Relaxed crystal structures

MnScO3 (Pnma), relaxed in r2SCAN+U:
{"group": "Pnma", "cell": {"a": 5.503, "b": 7.428, "c": 5.036}, "sites": [["Sc", "4c", 0.0804, 0.25, 0.475], ["Mn", "4a", 0, 0, 0], ["O", "4c", 0.4389, 0.25, 0.6465], ["O", "8d", 0.1736, 0.571, 0.6945]]}

MnBO3 (Pnma), relaxed in r2SCAN+U:
{"group": "Pnma", "cell": {"a": 5.846, "b": 7.439, "c": 4.292}, "sites": [["B", "4c", 0.8872, 0.25, 0.4923], ["Mn", "4a", 0, 0, 0], ["O", "4c", 0.4732, 0.25, 0.7105], ["O", "8d", 0.1666, 0.5909, 0.6551]]}

MnBO3 (Pnma), relaxed in PBEsol:
{"group": "Pnma", "cell": {"a": 5.496, "b": 7.459, "c": 4.364}, "sites": [["B", "4c", 0.8621, 0.25, 0.5078], ["Mn", "4a", 0, 0, 0], ["O", "4c", 0.4589, 0.25, 0.7034], ["O", "8d", 0.1927, 0.5911, 0.6448]]}

MnGeO3 (Pnma), relaxed in r2SCAN+U:
{"group": "Pnma", "cell": {"a": 5.206, "b": 7.33, "c": 5.087}, "sites": [["Mn", "4c", 0.0475, 0.25, 0.4874], ["Ge", "4a", 0, 0, 0], ["O", "4c", 0.4618, 0.25, 0.6057], ["O", "8d", 0.2014, 0.5554, 0.6969]]}

MnSbO3 (Pnma), relaxed in r2SCAN+U:
{"group": "Pnma", "cell": {"a": 5.921, "b": 7.394, "c": 5.583}, "sites": [["Sb", "4c", 0.0146, 0.25, 0.4966], ["Mn", "4a", 0, 0, 0], ["O", "4c", 0.4657, 0.25, 0.6424], ["O", "8d", 0.2026, 0.5541, 0.615]]}

MnRuO3 (Pnma), relaxed in r2SCAN+U:
{"group": "Pnma", "cell": {"a": 5.314, "b": 7.504, "c": 5.215}, "sites": [["Mn", "4c", 0.0553, 0.25, 0.4883], ["Ru", "4a", 0, 0, 0], ["O", "4c", 0.4402, 0.25, 0.6295], ["O", "8d", 0.1859, 0.565, 0.6797]]}
